Relaxed point defects in Ag2ZnGeTe4 (I-4)

Each is one defect in a periodic cell, named by the atoms that it adds and removes. Nearby atoms may have rearranged, and its site needn't be the most stable one. Unless it was free, the lattice is the bulk crystal's, which may come from another functional.

Ag in place of one Te atom (Ag13Ge6Te23Zn6, charge -3), loosely relaxed in r2SCAN+rVV10:
48
Lattice="-9.4759 3.1586 -6.007 -3.1586 9.4759 6.007 3.1586 9.4759 -6.007" pbc="T T T"
Ag -6.364 9.778 -9.069
Ag -6.278 15.811 -8.935
Te -4.718 8.092 -7.64
Te -1.689 11.203 -7.483
Te -7.967 17.508 -7.529
Te -8.037 11.237 -7.444
Te -4.848 14.047 -7.374
Zn -6.04 6.415 -6.212
Ag -9.346 9.236 -6.02
Zn -0.057 12.568 -6.022
Ag -3.235 15.763 -5.967
Zn -6.374 18.936 -5.968
Zn -6.472 12.707 -5.867
Ag -3.204 9.551 -5.802
Te -4.234 4.897 -5.079
Te -1.264 7.835 -4.755
Te -7.597 7.771 -4.511
Te 1.509 11.086 -4.511
Te -1.505 14.215 -4.47
Te -7.975 14.358 -4.542
Te -4.923 17.36 -4.496
Te -7.681 20.672 -4.535
Te -4.851 11.243 -4.325
Ge -6.156 3.514 -3.103
Ag -2.999 6.441 -3.112
Ge -0.04 9.465 -3.136
Ge -6.247 9.461 -3.01
Ag -9.539 12.675 -3.02
Ge -6.33 15.722 -2.877
Ag -3.272 18.936 -2.911
Ag -3.385 13.306 -2.487
Te -1.723 10.967 -1.75
Te -7.932 10.854 -1.573
Te -1.595 4.58 -1.536
Te -4.741 7.906 -1.51
Te -1.606 17.156 -1.455
Te -11.039 14.378 -1.399
Ag -5.371 14.379 -0.946
Zn -2.982 15.031 -0.538
Ag -0.188 12.611 -0.175
Zn -3.006 9.375 -0.137
Ag -0.024 18.914 -0.013
Ag -6.298 11.971 0.261
Te -1.575 7.772 1.409
Te -4.391 10.781 1.648
Te -1.6 14.233 1.568
Ge -3.167 6.365 2.961
Ge -3.08 12.63 3.002

Ag in place of one Te atom (Ag13Ge6Te23Zn6, charge -2, atomic moments summing to 0.7 μB), relaxed in r2SCAN+rVV10:
48
Lattice="-9.4759 3.1586 -6.007 -3.1586 9.4759 6.007 3.1586 9.4759 -6.007" pbc="T T T"
Ag -6.367 9.711 -9.063
Te -4.741 8.098 -7.572
Te -1.643 11.185 -7.472
Te -7.994 11.276 -7.477
Te -4.707 14.097 -7.463
Te -7.959 17.48 -7.52
Zn -6.123 6.426 -6.183
Ag -9.36 9.328 -6.054
Zn -0.047 12.625 -6.002
Zn -6.385 12.736 -5.965
Ag -3.173 15.823 -5.966
Zn -6.375 18.89 -5.947
Ag -3.191 9.567 -5.777
Te -4.362 4.881 -4.98
Te -1.218 7.948 -4.736
Te -7.882 14.366 -4.572
Te -7.639 7.839 -4.519
Te 1.511 11.106 -4.517
Te -4.916 17.322 -4.452
Te -7.703 20.649 -4.547
Te -4.852 11.258 -4.351
Te -1.522 14.216 -4.44
Ag -2.965 6.481 -3.177
Ge -6.126 3.359 -3.118
Ge -0.035 9.538 -3.088
Ag -9.482 12.702 -3.073
Ag -9.42 6.346 -2.955
Ge -6.256 9.485 -3.005
Ag -3.227 18.889 -2.896
Ge -6.357 15.742 -2.814
Ag -3.506 13.137 -2.597
Te -1.697 11.007 -1.675
Te -7.958 10.852 -1.56
Te -1.594 4.615 -1.54
Te -4.711 7.941 -1.539
Te -11.037 14.353 -1.432
Te -1.633 17.083 -1.404
Ag -5.417 14.303 -0.943
Zn -2.946 14.812 -0.714
Zn -3.005 9.383 -0.118
Ag -0.18 12.661 -0.081
Ag -0.049 18.922 -0.024
Ag -6.367 11.976 0.295
Te -1.591 7.787 1.435
Te -4.42 10.794 1.646
Te -1.699 14.264 1.561
Ge -3.164 6.357 2.984
Ge -3.105 12.627 3.016

Ag in place of one Zn atom (Ag13Ge6Te24Zn5, charge -1), relaxed in r2SCAN+rVV10:
48
Lattice="-9.4759 3.1586 -6.007 -3.1586 9.4759 6.007 3.1586 9.4759 -6.007" pbc="T T T"
Ag -6.306 12.616 -11.988
Ag -6.364 9.446 -9.072
Te -7.979 11.105 -7.568
Te -4.669 14.143 -7.552
Te -4.747 7.84 -7.483
Te -1.622 11.184 -7.516
Te -7.901 17.501 -7.501
Zn -6.313 6.346 -6.001
Ag -3.168 9.501 -5.988
Ag -6.335 12.618 -6.028
Zn -0.011 12.598 -6.001
Ag -9.447 15.821 -5.994
Ag -3.142 15.766 -5.984
Te -4.817 4.711 -4.587
Te -1.494 7.899 -4.554
Te -7.761 7.945 -4.515
Te 1.442 11.009 -4.503
Te -1.453 14.209 -4.496
Te -7.832 14.267 -4.46
Te -4.873 17.323 -4.515
Te -7.755 20.55 -4.501
Te -4.814 11.013 -4.435
Ge -6.3 3.22 -3.022
Ag -9.468 6.325 -3.037
Ag -3.175 6.307 -3.02
Ge -0.027 9.42 -3.012
Ge -6.259 9.464 -2.982
Ag -3.124 12.61 -2.96
Ag -9.498 12.653 -2.967
Ge -6.394 15.817 -2.993
Ge 0.002 15.79 -2.996
Ag -3.187 18.937 -3.008
Te -1.593 4.602 -1.488
Te -4.737 7.985 -1.452
Te -7.861 10.919 -1.503
Te -1.514 10.919 -1.459
Te -11.106 14.36 -1.464
Te -4.774 14.361 -1.536
Te -1.557 17.256 -1.487
Ag -0.027 6.298 -0.011
Zn -9.453 9.487 0.011
Zn -3.133 9.469 0.002
Ag -6.267 12.609 -0.047
Zn -3.187 15.796 -0.027
Te -1.753 14.167 1.448
Te -1.683 7.872 1.51
Te -4.624 11.046 1.493
Ge -3.186 12.63 3.005

Zn in place of one Te atom (Ag12Ge6Te23Zn7, charge -2), loosely relaxed in r2SCAN+rVV10:
48
Lattice="-9.4759 3.1586 -6.007 -3.1586 9.4759 6.007 3.1586 9.4759 -6.007" pbc="T T T"
Ag -6.436 9.816 -9.147
Ag -6.265 15.8 -8.926
Te -4.816 8.157 -7.654
Te -1.701 11.206 -7.503
Te -7.929 17.517 -7.5
Te -8.032 11.243 -7.418
Te -4.807 14.036 -7.385
Zn -6.025 6.371 -6.224
Ag -9.34 9.216 -6.032
Zn -0.135 12.56 -5.961
Zn -6.365 19.006 -5.957
Ag -3.201 15.713 -5.918
Ag -3.216 9.56 -5.839
Zn -6.401 12.695 -5.847
Te -4.121 4.857 -5.238
Te -1.337 7.821 -4.714
Te -7.586 7.733 -4.53
Te 1.486 11.091 -4.494
Te -7.921 14.345 -4.486
Te -4.914 17.381 -4.518
Te -7.692 20.723 -4.533
Te -4.818 11.217 -4.265
Te -1.59 14.14 -4.326
Ge -6.125 3.539 -3.118
Ag -3.039 6.331 -3.102
Ge -0.027 9.461 -3.116
Ge -6.245 9.4 -3.004
Ag -9.538 12.628 -3.015
Ge -0.032 15.789 -3.009
Ge -6.418 15.903 -2.923
Ag -3.251 18.963 -2.925
Ag -3.538 13.217 -2.234
Te -1.703 10.922 -1.674
Te -7.858 10.863 -1.565
Te -1.615 4.54 -1.5
Te -4.734 7.851 -1.496
Te -1.644 17.145 -1.46
Te -11.051 14.342 -1.408
Zn -5.422 14.655 -1.113
Zn -3.11 15.169 -0.375
Ag -5.822 12.154 -0.269
Ag -0.113 12.583 -0.167
Zn -3.007 9.308 -0.089
Ag -0.083 18.916 -0.012
Te -1.589 7.708 1.443
Te -1.622 14.181 1.536
Te -4.424 10.821 1.587
Ge -3.103 12.6 3.017

Zn in place of one Te atom (Ag12Ge6Te23Zn7, charge -4), relaxed in r2SCAN+rVV10:
48
Lattice="-9.4759 3.1586 -6.007 -3.1586 9.4759 6.007 3.1586 9.4759 -6.007" pbc="T T T"
Ag -6.588 9.975 -9.145
Ag -6.29 15.758 -8.893
Te -4.972 8.144 -7.763
Te -7.878 17.566 -7.486
Te -1.698 11.235 -7.43
Te -8.066 11.382 -7.343
Te -4.786 14.072 -7.306
Zn -6.036 6.366 -6.225
Ag -9.273 9.239 -6.074
Ag -3.304 9.452 -5.973
Ag -9.414 15.823 -5.984
Ag 3.008 9.456 -5.937
Zn -0.06 12.595 -5.927
Zn -6.353 12.655 -5.791
Te -1.449 7.433 -5.319
Te -7.605 7.705 -4.51
Te -4.891 17.391 -4.499
Te -7.698 20.728 -4.498
Te 1.405 11.079 -4.394
Te -7.826 14.304 -4.373
Te -4.754 11.137 -4.286
Te -1.55 14.182 -4.323
Ag -3.034 6.278 -3.334
Ge -0.333 9.353 -3.156
Ge -6.134 3.545 -3.07
Ge -6.23 9.373 -3.01
Ag -9.536 12.589 -2.973
Ge -6.388 15.936 -2.83
Ag -3.276 18.925 -2.824
Ag -3.593 13.134 -2.265
Te -4.601 7.866 -1.577
Te -1.621 4.6 -1.54
Te -7.763 10.88 -1.51
Te -1.634 11.133 -1.496
Te -11.1 14.319 -1.403
Te -1.642 17.086 -1.399
Zn -5.383 14.816 -0.975
Ag -5.58 12.282 -0.466
Zn -3.01 14.951 -0.476
Zn -3.002 9.466 -0.076
Ag -6.255 6.319 0.053
Zn -9.479 9.568 0.07
Te -7.467 14.117 0.712
Te -1.578 7.742 1.393
Te -4.55 10.837 1.608
Te -1.657 14.188 1.607
Ge -3.153 6.369 3.004
Ge -3.151 12.575 3.023

Zn in place of one Te atom (Ag12Ge6Te23Zn7, charge +1, atomic moments summing to 0.7 μB), loosely relaxed in r2SCAN+rVV10:
48
Lattice="-9.4759 3.1586 -6.007 -3.1586 9.4759 6.007 3.1586 9.4759 -6.007" pbc="T T T"
Ag -6.322 15.784 -9.01
Ag -6.253 9.506 -8.94
Te -4.663 7.723 -7.51
Te -7.933 11.161 -7.498
Te -1.614 11.163 -7.54
Te -4.676 14.114 -7.515
Te -7.896 17.536 -7.51
Zn -6.343 12.684 -6.053
Zn -6.333 6.343 -6.048
Ag -9.485 9.482 -5.978
Ag -3.21 9.512 -6.013
Zn -0.086 12.635 -5.999
Te -4.821 4.77 -4.566
Te -1.465 7.887 -4.605
Te -7.805 14.27 -4.573
Te -7.774 7.923 -4.515
Te -4.868 11.115 -4.49
Te 1.437 11.061 -4.533
Te -1.557 14.262 -4.487
Te -4.916 17.373 -4.513
Te -7.797 20.577 -4.527
Ge 0.014 9.439 -3.064
Ag -9.459 12.673 -3.055
Ge -6.294 3.181 -3.043
Ag -3.114 6.321 -3.013
Ge -6.304 9.488 -3.014
Ag -3.112 12.574 -2.975
Ge -6.235 15.664 -2.979
Ge -0.034 15.792 -2.995
Te -4.749 8.013 -1.52
Te -1.516 10.894 -1.478
Te -7.839 11.007 -1.522
Zn -4.646 14.246 -1.457
Te -11.098 14.29 -1.476
Te -1.668 17.197 -1.506
Te -1.586 4.621 -1.448
Ag 0.003 12.678 -0.071
Ag -6.354 6.401 0.007
Zn -3.138 9.44 -0.03
Zn -9.467 9.555 -0.013
Ag -6.263 12.622 0.038
Ag -0.082 18.914 -0.022
Zn -3.06 15.663 0.103
Te -1.718 7.872 1.518
Te -4.565 11.079 1.462
Te -1.604 14.13 1.603
Ag -6.314 9.501 2.926
Ge -3.172 12.628 3.06

Zn in place of one Ge atom (Ag12Ge5Te24Zn7, charge -2), relaxed in r2SCAN+rVV10:
48
Lattice="-9.4759 3.1586 -6.007 -3.1586 9.4759 6.007 3.1586 9.4759 -6.007" pbc="T T T"
Ag -6.275 9.456 -8.987
Ge -3.173 12.652 -9.004
Ag -6.357 15.768 -8.941
Te -4.716 7.775 -7.49
Te -7.915 11.158 -7.538
Te -1.615 11.176 -7.491
Te -7.928 17.528 -7.454
Te -4.717 14.078 -7.442
Zn -6.297 6.416 -6.013
Ag -9.455 9.466 -6.011
Ag -3.202 9.472 -6.001
Zn -6.421 12.662 -5.971
Ag -9.459 22.085 -6.012
Te -4.875 4.7 -4.557
Te -1.436 7.902 -4.59
Te -7.818 7.901 -4.455
Te 1.462 11.015 -4.511
Te -4.893 11.056 -4.527
Te -1.458 14.224 -4.528
Te -7.784 14.251 -4.509
Te -4.857 17.349 -4.506
Te -7.755 20.537 -4.52
Ag -3.15 6.312 -3.082
Ag -9.49 12.668 -3.068
Ge -0.024 9.44 -3.014
Ge -6.335 9.508 -3.004
Ag -3.199 12.661 -2.996
Zn -6.323 15.798 -2.995
Ge -0.001 15.791 -3.001
Ag -3.192 18.923 -3.008
Te -1.557 4.62 -1.513
Te -4.747 8.021 -1.546
Te -1.581 10.929 -1.541
Te -7.879 10.989 -1.508
Te -11.065 14.349 -1.464
Te -4.764 14.325 -1.5
Te -1.568 17.227 -1.474
Zn -3.15 3.153 -0.007
Ag -6.311 6.363 0.004
Zn -9.368 9.468 0.028
Zn -3.167 9.481 -0.024
Ag -6.248 12.619 0.015
Ag 0.009 12.58 -0.029
Zn -3.164 15.67 -0.031
Te -1.705 7.874 1.473
Te -4.601 11.036 1.537
Te -1.646 14.175 1.5
Ge -3.126 12.63 2.997

Zn in place of one Ge atom (Ag12Ge5Te24Zn7, charge -1, atomic moments summing to 0.7 μB), relaxed in r2SCAN+rVV10:
48
Lattice="-9.4759 3.1586 -6.007 -3.1586 9.4759 6.007 3.1586 9.4759 -6.007" pbc="T T T"
Ag -6.268 9.456 -8.98
Ag -6.356 15.775 -8.933
Te -4.7 7.773 -7.474
Te -7.929 11.145 -7.539
Te -1.615 11.169 -7.495
Te -4.709 14.089 -7.445
Te -7.931 17.526 -7.449
Zn -6.301 6.405 -6.016
Ag -9.466 9.468 -6.001
Ag -3.199 9.485 -5.99
Zn -6.42 12.658 -6.014
Ag -9.453 22.084 -6.002
Te -4.866 4.7 -4.555
Te -1.444 7.901 -4.583
Te -7.823 7.895 -4.466
Te 1.469 11.028 -4.514
Te -4.896 11.075 -4.527
Te -7.79 14.225 -4.51
Te -1.473 14.224 -4.524
Te -4.853 17.363 -4.5
Te -7.753 20.523 -4.516
Ag -3.148 6.309 -3.071
Ge -6.328 3.178 -3.001
Ge -0.016 9.448 -3.032
Ge -6.333 9.498 -3.02
Ag -9.489 12.662 -3.045
Ag -3.197 12.655 -2.99
Zn -6.333 15.804 -3.035
Ag -3.18 18.921 -2.994
Te -1.56 4.622 -1.505
Te -4.75 8.017 -1.55
Te -1.571 10.929 -1.528
Te -7.865 10.99 -1.513
Te -11.069 14.342 -1.464
Te -4.782 14.326 -1.494
Te -1.56 17.228 -1.465
Zn -3.159 3.152 -0.016
Ag -6.308 6.374 0.007
Zn -9.365 9.476 0.003
Zn -3.172 9.477 -0.034
Ag -6.244 12.617 0.023
Ag 0.01 12.582 -0.019
Zn -3.165 15.68 -0.039
Te -1.707 7.882 1.48
Te -4.607 11.03 1.535
Te -1.641 14.172 1.509
Ge -3.163 6.315 2.998
Ge -3.137 12.629 3

Ge in place of one Te atom (Ag12Ge7Te23Zn6, charge -2), relaxed in r2SCAN+rVV10:
48
Lattice="-9.4759 3.1586 -6.007 -3.1586 9.4759 6.007 3.1586 9.4759 -6.007" pbc="T T T"
Ag -6.48 9.745 -9.17
Ag -6.3 15.806 -8.926
Te -4.781 8.065 -7.725
Te -1.679 11.274 -7.542
Te -8.033 11.228 -7.41
Te -4.779 14.042 -7.43
Te -7.944 17.493 -7.442
Zn -5.946 6.329 -6.212
Ag -9.456 3.217 -5.994
Ag -9.353 9.221 -5.991
Ag -3.192 9.542 -6.023
Ag -3.181 15.724 -5.959
Zn -0.155 12.603 -5.923
Zn -6.395 12.683 -5.914
Zn -6.369 18.971 -5.903
Te -7.597 7.653 -4.563
Te -1.443 8.052 -4.499
Te -4.903 11.03 -4.465
Te 1.459 11.096 -4.474
Te -4.879 17.337 -4.483
Te -7.697 20.709 -4.49
Te -7.845 14.279 -4.416
Te -1.651 14.137 -4.291
Ge -6.102 3.564 -3.188
Ag -3.105 6.237 -3.166
Ge -6.295 9.323 -3.026
Ag -9.507 12.545 -2.987
Ge -0.047 9.588 -2.945
Ge -6.327 15.822 -2.87
Ge -0.08 15.755 -2.935
Ag -3.257 18.977 -2.926
Ag -3.672 12.794 -2.596
Te -1.631 4.557 -1.48
Te -4.705 7.842 -1.526
Te -7.846 10.786 -1.516
Te -1.676 11.004 -1.466
Te -11.017 14.382 -1.483
Te -1.588 17.276 -1.427
Ge -5.04 14.58 -1.183
Ag -5.603 12.144 -0.649
Zn -3.066 9.31 -0.005
Zn -3.331 15.836 -0.044
Ag -0.067 12.652 0.066
Te -7.205 14.214 0.685
Te -1.643 7.674 1.492
Te -4.541 10.887 1.541
Te -1.804 14.272 1.473
Ge -3.158 12.616 2.998

Ge in place of one Ag atom (Ag11Ge7Te24Zn6, charge +3), relaxed in r2SCAN+rVV10:
48
Lattice="-9.4759 3.1586 -6.007 -3.1586 9.4759 6.007 3.1586 9.4759 -6.007" pbc="T T T"
Ag -6.308 12.633 -12.004
Ag -6.324 9.458 -9.019
Ge -6.339 15.805 -9
Te -4.745 7.801 -7.46
Te -7.882 11.154 -7.465
Te -1.636 11.221 -7.498
Te -4.757 14.144 -7.538
Te -7.899 17.474 -7.514
Zn -6.316 6.225 -6.062
Ag -9.469 9.453 -5.979
Ag -3.115 9.454 -6.024
Ag -3.196 15.826 -6.003
Zn -6.383 12.661 -5.942
Te -4.789 4.742 -4.555
Te -4.897 10.971 -4.573
Te -7.816 7.851 -4.501
Te -1.374 7.979 -4.54
Te 1.498 11.073 -4.49
Te -1.513 14.193 -4.545
Te -7.811 14.252 -4.482
Te -7.79 20.531 -4.529
Te -4.845 17.331 -4.417
Ge -6.265 3.165 -3.119
Ag -3.132 6.393 -3.049
Ag -9.502 12.625 -3.019
Ag -3.237 12.594 -3.046
Ge -6.333 9.505 -2.923
Ge -0.015 9.46 -2.879
Ge -6.355 15.775 -2.937
Ag -3.137 18.948 -2.949
Te -1.527 4.678 -1.56
Te -4.762 8.006 -1.498
Te -7.909 10.966 -1.475
Te -1.608 10.957 -1.48
Te -11.107 14.307 -1.518
Te -4.758 14.313 -1.488
Te -1.518 17.193 -1.462
Zn -3.139 3.266 -0.088
Zn -3.199 9.482 0.022
Ag -6.278 12.604 -0.001
Ag 0.011 12.603 -0.04
Zn -3.157 15.746 0.013
Zn -9.374 9.469 0.073
Te -1.694 7.878 1.457
Te -4.641 11.063 1.53
Te -1.661 14.179 1.466
Ge -3.199 6.335 2.903
Ge -3.14 12.641 2.976

Ge in place of one Ag atom (Ag11Ge7Te24Zn6, charge +1), relaxed in r2SCAN+rVV10:
48
Lattice="-9.4759 3.1586 -6.007 -3.1586 9.4759 6.007 3.1586 9.4759 -6.007" pbc="T T T"
Ag -6.348 9.441 -8.991
Ge -6.288 15.827 -8.711
Te -4.72 7.774 -7.473
Te -7.946 11.129 -7.459
Te -4.597 13.88 -7.506
Te -8.1 17.671 -7.536
Te -1.494 11.093 -7.445
Ag -9.415 3.172 -5.968
Zn -6.295 6.235 -6.031
Ag -3.132 9.445 -5.985
Zn -6.345 12.572 -5.976
Te -7.765 14.246 -4.555
Te -4.888 17.339 -4.584
Te -4.815 4.683 -4.521
Te -7.799 7.848 -4.506
Te -1.416 7.927 -4.491
Te -4.875 10.979 -4.516
Te -1.505 14.276 -4.548
Te -7.77 20.518 -4.474
Te 1.549 11.101 -4.432
Ag -9.473 12.654 -3.055
Ge -6.173 3.026 -3.017
Ag -3.164 6.323 -3.009
Ge -6.34 9.47 -2.962
Ag -3.187 12.651 -3.05
Ge -6.325 15.81 -3.016
Ge 0.016 9.48 -2.942
Te -1.549 4.626 -1.513
Te -4.762 8.015 -1.496
Te -7.905 10.956 -1.504
Te -1.576 10.968 -1.523
Te -11.079 14.32 -1.527
Te -4.752 14.356 -1.52
Te -1.636 17.376 -1.453
Ag -6.367 6.31 -0.096
Ag -6.289 12.631 -0.05
Ag 0.03 12.618 -0.057
Zn -3.126 3.218 0.021
Zn -9.502 9.506 -0.013
Zn -3.162 9.507 -0.027
Zn -3.151 15.791 -0.002
Ag -0.055 6.279 0.064
Te -1.734 7.913 1.473
Te -4.622 11.083 1.463
Te -1.68 14.178 1.462
Ag -6.343 9.465 2.916
Ge -3.318 6.47 2.962
Ge -3.156 12.638 2.977

Ge in place of one Ag atom (Ag11Ge7Te24Zn6, charge +2, atomic moments summing to 0.7 μB), relaxed in r2SCAN+rVV10:
48
Lattice="-9.4759 3.1586 -6.007 -3.1586 9.4759 6.007 3.1586 9.4759 -6.007" pbc="T T T"
Ag -6.332 9.456 -9.01
Ge -6.327 15.804 -8.934
Te -4.73 7.789 -7.476
Te -7.911 11.153 -7.479
Te -1.589 11.172 -7.485
Te -4.686 14.039 -7.502
Te -7.974 17.558 -7.501
Ag -9.444 3.163 -5.986
Zn -6.298 6.242 -6.049
Ag -3.13 9.456 -6.012
Zn -6.371 12.62 -5.956
Te -4.808 4.714 -4.543
Te -7.784 7.88 -4.52
Te -1.415 7.942 -4.528
Te -4.877 10.987 -4.543
Te 1.478 11.059 -4.505
Te -7.793 14.242 -4.507
Te -1.498 14.226 -4.532
Te -4.855 17.334 -4.477
Te -7.783 20.53 -4.505
Ge -6.245 3.122 -3.07
Ag -3.158 6.361 -3.035
Ag -9.496 12.634 -3.025
Ag -3.209 12.621 -3.034
Ge -6.339 15.785 -2.97
Ag -3.15 18.946 -2.989
Ge -6.325 9.498 -2.942
Ge -0.019 9.462 -2.927
Te -1.539 4.655 -1.543
Te -4.76 8.013 -1.493
Te -7.902 10.962 -1.487
Te -1.592 10.957 -1.499
Te -11.093 14.321 -1.514
Te -4.762 14.325 -1.494
Te -1.562 17.26 -1.456
Zn -3.149 3.248 -0.057
Ag -6.344 6.337 -0.016
Ag -0.013 6.294 0.024
Zn -3.178 9.494 0.003
Ag -6.283 12.606 -0.011
Ag 0.013 12.605 -0.038
Zn -3.157 15.76 0.007
Zn -9.413 9.486 0.05
Te -1.704 7.889 1.463
Te -4.63 11.064 1.507
Te -1.673 14.179 1.469
Ge -3.23 6.385 2.938
Ge -3.149 12.636 2.979

Ge in place of one Zn atom (Ag12Ge7Te24Zn5, charge +2), relaxed in r2SCAN+rVV10:
48
Lattice="-9.4759 3.1586 -6.007 -3.1586 9.4759 6.007 3.1586 9.4759 -6.007" pbc="T T T"
Ag -6.293 9.447 -9.01
Ge -3.141 12.557 -9.032
Ag -6.392 15.817 -9.047
Te -4.714 7.745 -7.486
Te -7.928 11.167 -7.527
Te -1.575 11.179 -7.487
Te -4.731 14.128 -7.535
Te -7.943 17.493 -7.503
Ag -3.115 9.444 -6.051
Zn -6.313 6.281 -5.996
Ag -9.457 9.47 -5.961
Ge -6.326 12.654 -6.009
Zn -6.344 18.94 -6.016
Te 1.476 11.02 -4.565
Te -4.872 4.705 -4.485
Te -7.78 7.884 -4.518
Te -1.456 7.898 -4.495
Te -4.845 11.021 -4.53
Te -7.799 14.219 -4.462
Te -1.461 14.221 -4.53
Te -4.842 17.368 -4.541
Te -7.803 20.532 -4.527
Ag -3.163 6.3 -3.007
Ge -6.398 9.457 -2.964
Ge -0.045 9.554 -3.04
Ag -9.527 12.574 -2.998
Ag -3.177 12.67 -3.008
Ge -6.235 15.831 -2.967
Ge -0.028 15.792 -3.002
Te -1.526 4.649 -1.492
Te -4.77 8.023 -1.521
Te -1.612 10.943 -1.488
Te -7.889 10.959 -1.454
Te -11.062 14.331 -1.509
Te -1.564 17.262 -1.497
Te -4.756 14.322 -1.45
Zn -3.126 3.194 -0.009
Ag -6.298 6.319 0.003
Zn -3.201 9.467 0.023
Ag -12.609 12.622 -0.04
Ag -6.313 12.637 0.038
Ag -0.001 12.605 -0.023
Zn -3.123 15.797 0.006
Te -1.728 7.857 1.474
Te -4.622 11.084 1.508
Te -1.667 14.182 1.495
Ag -6.317 9.476 2.999
Ge -3.151 12.642 3.007

Zn in place of one Ag atom (Ag23Ge12Te48Zn13, charge +1), relaxed in r2SCAN+rVV10:
96
Lattice="-9.4759 -9.4759 -6.007 9.4759 -9.4759 -6.007 6.3172 -6.3172 12.014" pbc="T T T"
Ag -0.009 -15.806 -9.039
Te 1.582 -17.458 -7.476
Te -1.6 -14.111 -7.512
Te 4.755 -14.062 -7.499
Ag 3.187 -15.766 -6.009
Zn -0.009 -12.647 -6.012
Zn 6.336 -12.626 -5.966
Ag -3.146 -9.475 -6.006
Ag 3.138 -9.482 -6.005
Zn 9.464 -9.477 -6.002
Te -7.827 -10.975 -4.564
Te 7.811 -7.974 -4.564
Te 4.857 -17.355 -4.516
Te -1.479 -17.342 -4.517
Te 7.782 -14.258 -4.518
Te 1.451 -14.244 -4.519
Te -1.456 -11.039 -4.52
Te 4.842 -11.04 -4.517
Te -4.844 -7.92 -4.509
Te 1.445 -7.921 -4.509
Ag 3.141 -18.941 -3.014
Ge -0.012 -15.795 -3.004
Ge 6.311 -15.803 -2.996
Ag -3.165 -12.633 -3.021
Ag 3.139 -12.646 -2.999
Ag 9.468 -12.629 -3.031
Ge -0.003 -9.488 -3.001
Ge 6.329 -9.537 -2.998
Ge -6.343 -9.42 -2.995
Ag -3.141 -6.313 -2.991
Ag 3.16 -6.334 -3.015
Te 4.75 -20.633 -1.49
Te 7.884 -17.256 -1.492
Te 1.548 -17.249 -1.488
Te -1.569 -14.326 -1.498
Te 4.751 -14.337 -1.491
Te 7.888 -10.963 -1.472
Te -4.798 -10.941 -1.527
Te 1.556 -10.94 -1.483
Te -1.571 -8.045 -1.484
Te 4.79 -8.022 -1.52
Te 1.562 -4.63 -1.493
Ag 6.324 -18.947 0.005
Zn 3.145 -15.796 0.003
Zn 9.479 -15.788 0.002
Ag -0.001 -12.642 0.007
Ag 6.301 -12.648 0.016
Ag 12.614 -12.632 -0.015
Zn -3.183 -9.502 0.002
Zn 3.172 -9.478 -0.016
Zn 9.465 -9.473 0.014
Ag 0.002 -6.335 -0.014
Ag 6.295 -6.295 0.006
Zn 3.146 -3.145 -0.033
Te 1.719 -20.536 1.495
Te 8.022 -20.503 1.496
Te 4.614 -17.394 1.49
Te 10.946 -17.383 1.507
Te -4.648 -14.206 1.472
Te 1.688 -14.201 1.51
Te 8.016 -14.194 1.494
Te -1.721 -11.116 1.515
Te 4.607 -11.082 1.499
Te 10.926 -11.082 1.496
Te 1.706 -7.883 1.475
Te 4.58 -4.734 1.489
Ge 3.167 -18.961 2.998
Ge 9.482 -18.942 3.009
Ag -0.011 -15.789 3.028
Ag 6.308 -15.787 3.004
Ag 12.642 -15.787 3.027
Ge -3.221 -12.653 3.003
Ge 3.151 -12.642 3.011
Ge 9.463 -12.635 3.007
Ag -0.002 -9.482 2.991
Ag 6.31 -9.481 3
Ge 3.145 -6.32 2.997
Te 1.61 -17.492 4.513
Te 7.906 -17.498 4.513
Te 4.719 -14.08 4.531
Te 11.021 -14.1 4.525
Te 1.561 -11.202 4.514
Te 7.912 -11.17 4.519
Te 4.7 -7.783 4.513
Te 1.585 -4.849 4.494
Te -1.662 -14.145 4.568
Zn -0.004 -12.655 6.043
Zn 6.315 -12.617 6.022
Zn 12.633 -12.632 5.971
Ag 3.129 -9.487 5.998
Ag 9.494 -9.495 6.009
Zn 6.309 -6.318 5.988
Te 4.856 -10.993 7.523
Te 7.8 -7.903 7.481
Ge 6.369 -9.458 9.005
Te 4.812 -7.967 10.567
